Relaxed structures from a DFT study of these cases:
- a 2-atom Ag cluster on bare Ge(100), with buckled dimers (p(2×2))
- a single Ag adatom on bare Ge(100), with buckled dimers (p(2×2))
- a 3-atom Ag cluster on bare Ge(100), with buckled dimers (p(2×2))
- a 4-atom Ag cluster on bare Ge(100), with buckled dimers (p(2×2))
- a 5-atom Ag cluster on bare Ge(100), with buckled dimers (p(2×2))
- a 6-atom Ag cluster on bare Ge(100), with buckled dimers (p(2×2))

They can include metastable forms and reference structures, such as a clean host or a free molecule. Learned potentials proposed many of the starting structures, and made any amorphous part.

A slab (Ag6Ge56H16), relaxed in r2SCAN+rVV10 with the first 32 atoms held:
78
Lattice="11.3135 0 0 0 11.3135 0 0 0 28.2" pbc="T T F"
H 3.683 0.842 2.007
H 9.322 0.855 2
H 4.815 1.974 2.007
H 10.459 1.992 2
H 0.855 3.665 2
H 6.499 3.683 2.007
H 1.992 4.802 2
H 7.63 4.815 2.007
H 3.665 6.512 2
H 9.34 6.499 2.007
H 4.802 7.648 2
H 10.472 7.63 2.007
H 0.842 9.34 2.007
H 6.512 9.322 2
H 1.974 10.472 2.007
H 7.648 10.459 2
Ge 2.828 0 2.938
Ge 8.485 0 2.938
Ge 0 2.828 2.938
Ge 5.657 2.828 2.938
Ge 2.828 5.657 2.938
Ge 8.485 5.657 2.938
Ge 0 8.485 2.938
Ge 5.657 8.485 2.938
Ge 1.414 1.414 4.352
Ge 7.071 1.414 4.352
Ge 4.243 4.242 4.352
Ge 9.899 4.242 4.352
Ge 1.414 7.071 4.352
Ge 7.071 7.071 4.352
Ge 4.243 9.899 4.352
Ge 9.899 9.899 4.352
Ge 2.794 2.852 5.746
Ge 5.689 11.291 5.747
Ge 11.309 0.01 5.772
Ge 8.493 2.814 5.772
Ge 0.02 5.633 5.75
Ge 5.635 5.68 5.769
Ge 2.855 8.457 5.768
Ge 8.463 8.511 5.75
Ge 4.242 1.415 7.048
Ge 7.054 4.254 7.13
Ge 9.898 7.072 7.072
Ge 1.435 9.883 7.128
Ge 9.9 1.413 7.241
Ge 1.408 4.242 7.243
Ge 7.077 9.9 7.244
Ge 4.244 7.069 7.275
Ge 5.588 2.838 8.466
Ge 8.49 5.68 8.479
Ge 11.309 8.462 8.479
Ge 2.896 11.302 8.465
Ge 11.307 2.836 8.694
Ge 2.808 5.652 8.723
Ge 5.68 8.488 8.724
Ge 8.493 11.305 8.696
Ge 1.582 1.402 9.94
Ge 6.901 1.422 9.94
Ge 9.9 4.404 10.014
Ge 9.901 9.737 10.017
Ge 4.171 4.096 10.102
Ge 1.221 6.994 10.082
Ge 7.266 7.145 10.082
Ge 4.316 10.046 10.102
Ge 6.276 5.062 10.862
Ge 2.204 9.085 10.852
Ge 7.961 3.326 11.123
Ge 0.517 10.823 11.138
Ge 5.314 0.473 11.632
Ge 3.174 2.354 11.624
Ge 10.836 6.026 11.672
Ge 8.959 8.117 11.671
Ag 1.141 4.117 12.428
Ag 7.36 10.038 12.44
Ag 9.891 0.007 12.806
Ag 9.914 2.858 12.786
Ag 0.963 1.436 12.885
Ag 7.528 1.412 12.88

A slab (Ag6Ge56H16), relaxed in r2SCAN+rVV10 with the first 32 atoms held:
78
Lattice="11.3135 0 0 0 11.3135 0 0 0 28.2" pbc="T T F"
H 3.683 0.842 2.007
H 9.322 0.855 2
H 4.815 1.974 2.007
H 10.459 1.992 2
H 0.855 3.665 2
H 6.499 3.683 2.007
H 1.992 4.802 2
H 7.63 4.815 2.007
H 3.665 6.512 2
H 9.34 6.499 2.007
H 4.802 7.648 2
H 10.472 7.63 2.007
H 0.842 9.34 2.007
H 6.512 9.322 2
H 1.974 10.472 2.007
H 7.648 10.459 2
Ge 2.828 0 2.938
Ge 8.485 0 2.938
Ge 0 2.828 2.938
Ge 5.657 2.828 2.938
Ge 2.828 5.657 2.938
Ge 8.485 5.657 2.938
Ge 0 8.485 2.938
Ge 5.657 8.485 2.938
Ge 1.414 1.414 4.352
Ge 7.071 1.414 4.352
Ge 4.243 4.242 4.352
Ge 9.899 4.242 4.352
Ge 1.414 7.071 4.352
Ge 7.071 7.071 4.352
Ge 4.243 9.899 4.352
Ge 9.899 9.899 4.352
Ge 2.796 2.859 5.746
Ge 0.009 5.636 5.747
Ge 8.508 2.805 5.766
Ge 5.625 5.695 5.759
Ge 2.871 8.451 5.772
Ge 8.446 8.523 5.751
Ge 0.004 11.302 5.771
Ge 5.673 11.299 5.754
Ge 4.209 1.409 7.076
Ge 7.056 4.259 7.08
Ge 9.886 7.085 7.064
Ge 1.438 9.859 7.135
Ge 9.906 1.383 7.233
Ge 1.42 4.265 7.229
Ge 4.277 7.09 7.3
Ge 7.049 9.899 7.252
Ge 5.629 2.841 8.425
Ge 8.45 5.695 8.451
Ge 0.063 8.36 8.477
Ge 2.922 11.228 8.496
Ge 0.026 2.802 8.64
Ge 2.81 5.686 8.714
Ge 8.494 11.277 8.69
Ge 5.661 8.544 8.805
Ge 1.615 1.416 9.931
Ge 6.881 1.393 9.931
Ge 9.883 4.353 9.879
Ge 9.921 9.665 9.947
Ge 4.21 4.126 10.022
Ge 1.419 7.149 10.142
Ge 7.294 7.173 10.131
Ge 4.155 9.972 10.215
Ge 6.314 5.056 10.812
Ge 0.684 10.598 10.944
Ge 8.002 3.278 11.133
Ge 10.922 5.981 11.434
Ge 5.201 0.497 11.603
Ge 3.251 2.394 11.56
Ge 9.088 7.984 11.731
Ge 2.398 8.898 11.676
Ag 1.379 4.113 12.296
Ag 0.431 1.45 12.367
Ag 9.748 10.53 12.518
Ag 7.473 1.184 12.701
Ag 9.987 3.737 12.744
Ag 9.734 1.387 14.139

A slab (Ag6Ge56H16), relaxed in r2SCAN+rVV10 with the first 32 atoms held:
78
Lattice="11.3135 0 0 0 11.3135 0 0 0 28.2" pbc="T T F"
H 3.683 0.842 2.007
H 9.322 0.855 2
H 4.815 1.974 2.007
H 10.459 1.992 2
H 0.855 3.665 2
H 6.499 3.683 2.007
H 1.992 4.802 2
H 7.63 4.815 2.007
H 3.665 6.512 2
H 9.34 6.499 2.007
H 4.802 7.648 2
H 10.472 7.63 2.007
H 0.842 9.34 2.007
H 6.512 9.322 2
H 1.974 10.472 2.007
H 7.648 10.459 2
Ge 2.828 0 2.938
Ge 8.485 0 2.938
Ge 0 2.828 2.938
Ge 5.657 2.828 2.938
Ge 2.828 5.657 2.938
Ge 8.485 5.657 2.938
Ge 0 8.485 2.938
Ge 5.657 8.485 2.938
Ge 1.414 1.414 4.352
Ge 7.071 1.414 4.352
Ge 4.243 4.242 4.352
Ge 9.899 4.242 4.352
Ge 1.414 7.071 4.352
Ge 7.071 7.071 4.352
Ge 4.243 9.899 4.352
Ge 9.899 9.899 4.352
Ge 11.311 0.004 5.769
Ge 2.805 2.841 5.756
Ge 8.493 2.822 5.758
Ge 0.028 5.624 5.751
Ge 5.62 5.697 5.766
Ge 2.86 8.46 5.765
Ge 8.47 8.505 5.751
Ge 5.675 11.292 5.756
Ge 4.24 1.405 7.094
Ge 7.054 4.265 7.09
Ge 9.903 7.055 7.07
Ge 1.442 9.884 7.12
Ge 9.898 1.417 7.224
Ge 1.45 4.269 7.249
Ge 7.031 9.857 7.236
Ge 4.232 7.087 7.297
Ge 5.565 2.919 8.438
Ge 8.416 5.737 8.445
Ge 2.829 0.01 8.514
Ge 0.008 8.452 8.455
Ge 0.023 2.845 8.68
Ge 8.461 11.276 8.652
Ge 2.854 5.642 8.775
Ge 5.68 8.465 8.788
Ge 6.854 1.466 9.898
Ge 9.856 4.451 9.931
Ge 9.961 9.751 9.988
Ge 1.545 1.393 10.065
Ge 4.35 4.199 10.136
Ge 1.236 7.015 10.105
Ge 7.128 6.96 10.142
Ge 4.287 10.068 10.141
Ag 9.71 1.514 10.616
Ge 2.151 9.141 10.911
Ge 7.8 3.535 11.064
Ge 0.413 10.883 11.373
Ge 8.851 8.144 11.525
Ge 5.247 0.571 11.62
Ge 3.142 2.553 11.569
Ge 10.789 6.021 11.633
Ge 6.013 5.304 11.693
Ag 1.207 4.138 12.399
Ag 7.373 10.097 12.44
Ag 7.546 1.523 12.761
Ag 9.869 3.22 12.803
Ag 9.959 0.254 13.08

A slab (Ag6Ge56H16), relaxed in PBEsol with the first 32 atoms held:
78
Lattice="11.3135 0 0 0 11.3135 0 0 0 28.2" pbc="T T F"
H 3.683 0.842 2.007
H 9.322 0.855 2
H 4.815 1.974 2.007
H 10.459 1.992 2
H 0.855 3.665 2
H 6.499 3.683 2.007
H 1.992 4.802 2
H 7.63 4.815 2.007
H 3.665 6.512 2
H 9.34 6.499 2.007
H 4.802 7.648 2
H 10.472 7.63 2.007
H 0.842 9.34 2.007
H 6.512 9.322 2
H 1.974 10.472 2.007
H 7.648 10.459 2
Ge 2.828 0 2.938
Ge 8.485 0 2.938
Ge 0 2.828 2.938
Ge 5.657 2.828 2.938
Ge 2.828 5.657 2.938
Ge 8.485 5.657 2.938
Ge 0 8.485 2.938
Ge 5.657 8.485 2.938
Ge 1.414 1.414 4.352
Ge 7.071 1.414 4.352
Ge 4.243 4.242 4.352
Ge 9.899 4.242 4.352
Ge 1.414 7.071 4.352
Ge 7.071 7.071 4.352
Ge 4.243 9.899 4.352
Ge 9.899 9.899 4.352
Ge 2.792 2.853 5.75
Ge 5.689 11.292 5.75
Ge 11.31 0.008 5.778
Ge 8.49 2.817 5.778
Ge 0.015 5.637 5.757
Ge 5.634 5.681 5.776
Ge 2.852 8.46 5.777
Ge 8.465 8.509 5.757
Ge 4.239 1.413 7.056
Ge 9.895 7.072 7.098
Ge 9.898 1.411 7.241
Ge 1.403 4.243 7.245
Ge 7.053 4.256 7.151
Ge 1.429 9.881 7.154
Ge 7.076 9.9 7.245
Ge 4.242 7.069 7.284
Ge 5.578 2.84 8.487
Ge 8.486 5.679 8.526
Ge 11.306 8.462 8.528
Ge 2.902 11.299 8.492
Ge 11.304 2.836 8.695
Ge 2.8 5.648 8.729
Ge 5.68 8.492 8.73
Ge 8.487 11.304 8.697
Ge 1.596 1.435 9.952
Ge 6.885 1.398 9.952
Ge 4.152 4.094 10.125
Ge 9.924 4.397 10.052
Ge 1.206 6.955 10.119
Ge 7.278 7.191 10.121
Ge 9.867 9.743 10.057
Ge 4.334 10.05 10.129
Ge 6.282 5.073 10.821
Ge 2.208 9.066 10.829
Ge 7.957 3.309 11.123
Ge 0.531 10.829 11.112
Ge 5.315 0.476 11.683
Ge 3.165 2.358 11.682
Ge 10.839 5.998 11.747
Ge 8.96 8.138 11.755
Ag 1.136 4.073 12.415
Ag 7.332 10.053 12.411
Ag 9.925 2.826 12.709
Ag 9.865 11.28 12.696
Ag 0.943 1.398 12.842
Ag 7.539 1.408 12.845

A slab (Ag6Ge56H16), relaxed in rev-vdW-DF2 with the first 32 atoms held:
78
Lattice="11.3135 0 0 0 11.3135 0 0 0 28.2" pbc="T T F"
H 3.683 0.842 2.007
H 9.322 0.855 2
H 4.815 1.974 2.007
H 10.459 1.992 2
H 0.855 3.665 2
H 6.499 3.683 2.007
H 1.992 4.802 2
H 7.63 4.815 2.007
H 3.665 6.512 2
H 9.34 6.499 2.007
H 4.802 7.648 2
H 10.472 7.63 2.007
H 0.842 9.34 2.007
H 6.512 9.322 2
H 1.974 10.472 2.007
H 7.648 10.459 2
Ge 2.828 0 2.938
Ge 8.485 0 2.938
Ge 0 2.828 2.938
Ge 5.657 2.828 2.938
Ge 2.828 5.657 2.938
Ge 8.485 5.657 2.938
Ge 0 8.485 2.938
Ge 5.657 8.485 2.938
Ge 1.414 1.414 4.352
Ge 7.071 1.414 4.352
Ge 4.243 4.242 4.352
Ge 9.899 4.242 4.352
Ge 1.414 7.071 4.352
Ge 7.071 7.071 4.352
Ge 4.243 9.899 4.352
Ge 9.899 9.899 4.352
Ge 11.309 0.009 5.809
Ge 8.492 2.816 5.809
Ge 2.794 2.851 5.783
Ge 0.015 5.636 5.787
Ge 5.638 5.676 5.804
Ge 2.849 8.464 5.804
Ge 8.465 8.51 5.787
Ge 5.686 11.295 5.783
Ge 4.24 1.416 7.127
Ge 7.056 4.255 7.212
Ge 9.898 7.074 7.153
Ge 1.43 9.885 7.214
Ge 9.9 1.413 7.303
Ge 1.401 4.241 7.301
Ge 4.242 7.071 7.328
Ge 7.078 9.906 7.301
Ge 5.589 2.839 8.589
Ge 8.49 5.682 8.61
Ge 11.306 8.463 8.614
Ge 2.894 11.306 8.592
Ge 11.305 2.838 8.787
Ge 2.802 5.654 8.8
Ge 5.677 8.493 8.8
Ge 8.49 11.307 8.787
Ge 1.588 1.44 10.089
Ge 6.892 1.391 10.088
Ge 4.143 4.107 10.239
Ge 9.928 4.405 10.166
Ge 1.212 6.951 10.229
Ge 7.267 7.193 10.223
Ge 9.865 9.74 10.169
Ge 4.335 10.038 10.244
Ge 6.27 5.083 10.996
Ge 2.208 9.062 11
Ge 7.979 3.296 11.288
Ge 0.498 10.851 11.291
Ge 5.313 0.469 11.837
Ge 3.17 2.368 11.837
Ge 10.843 6.008 11.893
Ge 8.943 8.137 11.893
Ag 1.164 4.105 12.656
Ag 7.322 10.053 12.662
Ag 9.919 2.876 13.007
Ag 9.876 11.292 13.01
Ag 0.966 1.399 13.124
Ag 7.514 1.447 13.131

A slab (Ag6Ge56H16), relaxed in PBEsol with the first 32 atoms held:
78
Lattice="11.3135 0 0 0 11.3135 0 0 0 28.2" pbc="T T F"
H 3.683 0.842 2.007
H 9.322 0.855 2
H 4.815 1.974 2.007
H 10.459 1.992 2
H 0.855 3.665 2
H 6.499 3.683 2.007
H 1.992 4.802 2
H 7.63 4.815 2.007
H 3.665 6.512 2
H 9.34 6.499 2.007
H 4.802 7.648 2
H 10.472 7.63 2.007
H 0.842 9.34 2.007
H 6.512 9.322 2
H 1.974 10.472 2.007
H 7.648 10.459 2
Ge 2.828 0 2.938
Ge 8.485 0 2.938
Ge 0 2.828 2.938
Ge 5.657 2.828 2.938
Ge 2.828 5.657 2.938
Ge 8.485 5.657 2.938
Ge 0 8.485 2.938
Ge 5.657 8.485 2.938
Ge 1.414 1.414 4.352
Ge 7.071 1.414 4.352
Ge 4.243 4.242 4.352
Ge 9.899 4.242 4.352
Ge 1.414 7.071 4.352
Ge 7.071 7.071 4.352
Ge 4.243 9.899 4.352
Ge 9.899 9.899 4.352
Ge 2.806 2.841 5.76
Ge 8.492 2.823 5.762
Ge 0.027 5.626 5.758
Ge 5.618 5.699 5.774
Ge 2.86 8.46 5.769
Ge 8.471 8.502 5.755
Ge 0.003 11.312 5.777
Ge 5.672 11.294 5.761
Ge 4.235 1.403 7.109
Ge 7.054 4.267 7.105
Ge 9.906 7.061 7.088
Ge 1.446 9.881 7.141
Ge 9.896 1.413 7.226
Ge 7.018 9.843 7.238
Ge 1.456 4.272 7.254
Ge 4.228 7.088 7.308
Ge 2.833 0.005 8.546
Ge 5.558 2.924 8.457
Ge 8.412 5.746 8.47
Ge 0.014 8.45 8.491
Ge 8.457 11.262 8.648
Ge 0.03 2.839 8.683
Ge 2.849 5.646 8.796
Ge 5.674 8.462 8.811
Ge 6.827 1.422 9.904
Ge 9.89 4.463 9.941
Ge 9.951 9.765 10.014
Ge 1.539 1.401 10.087
Ge 1.222 6.996 10.149
Ge 4.347 4.208 10.165
Ge 7.123 6.966 10.179
Ge 4.291 10.068 10.179
Ag 9.671 1.525 10.516
Ge 2.124 9.156 10.911
Ge 7.778 3.547 11.001
Ge 0.388 10.916 11.403
Ge 3.129 2.568 11.595
Ge 8.829 8.176 11.564
Ge 5.25 0.563 11.685
Ge 6.022 5.293 11.72
Ge 10.775 6.012 11.702
Ag 1.209 4.14 12.397
Ag 7.411 10.16 12.458
Ag 7.539 1.579 12.7
Ag 9.882 3.267 12.672
Ag 9.942 0.375 13.038

A slab (Ag6Ge56H16), relaxed in rev-vdW-DF2 with the first 32 atoms held:
78
Lattice="11.3135 0 0 0 11.3135 0 0 0 28.2" pbc="T T F"
H 3.683 0.842 2.007
H 9.322 0.855 2
H 4.815 1.974 2.007
H 10.459 1.992 2
H 0.855 3.665 2
H 6.499 3.683 2.007
H 1.992 4.802 2
H 7.63 4.815 2.007
H 3.665 6.512 2
H 9.34 6.499 2.007
H 4.802 7.648 2
H 10.472 7.63 2.007
H 0.842 9.34 2.007
H 6.512 9.322 2
H 1.974 10.472 2.007
H 7.648 10.459 2
Ge 2.828 0 2.938
Ge 8.485 0 2.938
Ge 0 2.828 2.938
Ge 5.657 2.828 2.938
Ge 2.828 5.657 2.938
Ge 8.485 5.657 2.938
Ge 0 8.485 2.938
Ge 5.657 8.485 2.938
Ge 1.414 1.414 4.352
Ge 7.071 1.414 4.352
Ge 4.243 4.242 4.352
Ge 9.899 4.242 4.352
Ge 1.414 7.071 4.352
Ge 7.071 7.071 4.352
Ge 4.243 9.899 4.352
Ge 9.899 9.899 4.352
Ge -0.001 0.003 5.81
Ge 2.808 2.839 5.791
Ge 8.494 2.821 5.791
Ge 0.026 5.626 5.788
Ge 5.62 5.696 5.804
Ge 2.856 8.464 5.799
Ge 8.471 8.504 5.785
Ge 5.672 11.295 5.793
Ge 9.902 7.06 7.146
Ge 4.235 1.404 7.173
Ge 7.055 4.261 7.163
Ge 1.443 9.884 7.204
Ge 9.895 1.417 7.29
Ge 1.451 4.267 7.309
Ge 7.03 9.856 7.295
Ge 4.226 7.09 7.356
Ge 2.832 0.006 8.64
Ge 5.564 2.921 8.553
Ge 8.408 5.742 8.556
Ge 0.012 8.446 8.578
Ge 8.463 11.276 8.749
Ge 0.023 2.84 8.776
Ge 2.854 5.638 8.868
Ge 5.681 8.463 8.878
Ge 6.836 1.43 10.044
Ge 9.877 4.461 10.065
Ge 9.947 9.761 10.126
Ge 1.542 1.414 10.207
Ge 4.348 4.218 10.28
Ge 1.225 6.98 10.255
Ge 7.108 6.965 10.284
Ge 4.308 10.063 10.29
Ag 9.685 1.534 10.759
Ge 2.16 9.119 11.071
Ge 7.78 3.542 11.195
Ge 0.396 10.903 11.541
Ge 8.814 8.175 11.703
Ge 5.256 0.563 11.838
Ge 3.136 2.576 11.751
Ge 10.768 6.017 11.845
Ge 5.984 5.337 11.89
Ag 1.226 4.161 12.634
Ag 7.375 10.137 12.683
Ag 7.548 1.588 12.996
Ag 9.869 3.282 12.976
Ag 9.991 0.327 13.29
